Relaxed structures: SrFI on MoSTe

In the stack, the two sheets are strained by up to about 3% to share a cell.

The stack (F16I16Mo15S15Sr16Te15), relaxed in r2SCAN+rVV10:
93
Lattice="12.0012 0 0 -0.2343 11.9989 0 0 0 27.3159" pbc="T T F"
S 6.929 0.264 6.989
S 3.714 1.067 6.995
S 0.501 1.863 6.995
S 9.281 2.667 6.991
S 6.065 3.466 6.994
S 2.857 4.26 6.995
S 11.637 5.067 6.987
S 8.42 5.866 6.994
S 5.213 6.657 6.991
S 1.987 7.466 6.985
S 10.773 8.264 6.995
S 7.561 9.062 6.994
S 4.342 9.866 6.986
S 1.126 10.665 6.996
S 9.912 11.463 6.994
Mo 11.998 0.002 8.472
Mo 8.778 0.805 8.467
Mo 5.566 1.603 8.469
Mo 2.351 2.402 8.475
Mo 11.135 3.205 8.464
Mo 7.919 4.004 8.469
Mo 4.704 4.802 8.476
Mo 1.491 5.6 8.459
Mo 10.272 6.404 8.47
Mo 7.058 7.202 8.474
Mo 3.845 7.999 8.457
Mo 0.622 8.804 8.47
Mo 9.411 9.601 8.472
Mo 6.194 10.402 8.464
Mo 2.977 11.204 8.47
Te 6.928 0.261 10.369
Te 3.718 1.064 10.377
Te 0.491 1.866 10.369
Te 9.286 2.667 10.37
Te 6.071 3.462 10.373
Te 2.847 4.266 10.377
Te 11.645 5.067 10.359
Te 8.422 5.862 10.375
Te 5.205 6.668 10.376
Te 1.995 7.461 10.35
Te 10.775 8.263 10.38
Te 7.558 9.071 10.371
Te 4.341 9.856 10.357
Te 1.128 10.663 10.38
Te 9.907 11.469 10.365
I 1.788 1.671 14.333
I 7.782 1.671 14.327
I 4.722 4.671 14.326
I 10.715 4.665 14.337
I 7.662 7.663 14.331
I 4.609 10.678 14.341
I 10.611 10.663 14.338
I 1.658 7.672 14.351
Sr 4.781 1.671 15.985
Sr 10.781 1.67 15.985
Sr 1.723 4.668 15.986
Sr 7.722 4.669 15.985
Sr 4.665 7.668 15.986
Sr 10.664 7.669 15.986
Sr 1.605 10.67 15.986
Sr 7.606 10.669 15.985
F 0.31 0.172 17.306
F 3.309 0.17 17.319
F 6.311 0.172 17.307
F 9.31 0.17 17.317
F 0.251 3.17 17.317
F 3.252 3.171 17.307
F 6.251 3.17 17.317
F 9.251 3.17 17.307
F 0.192 6.17 17.307
F 3.193 6.169 17.318
F 6.192 6.17 17.307
F 9.193 6.17 17.318
F 0.133 9.17 17.32
F 3.135 9.171 17.307
F 6.135 9.169 17.317
F 9.134 9.17 17.306
Sr 1.782 1.67 18.659
Sr 7.782 1.67 18.659
Sr 4.723 4.67 18.659
Sr 10.723 4.67 18.658
Sr 1.664 7.669 18.657
Sr 7.665 7.669 18.659
Sr 4.606 10.669 18.658
Sr 10.607 10.669 18.658
I 4.781 1.67 20.291
I 10.782 1.669 20.29
I 1.722 4.669 20.29
I 7.723 4.669 20.291
I 4.664 7.669 20.29
I 10.665 7.669 20.291
I 1.605 10.669 20.291
I 7.606 10.669 20.29
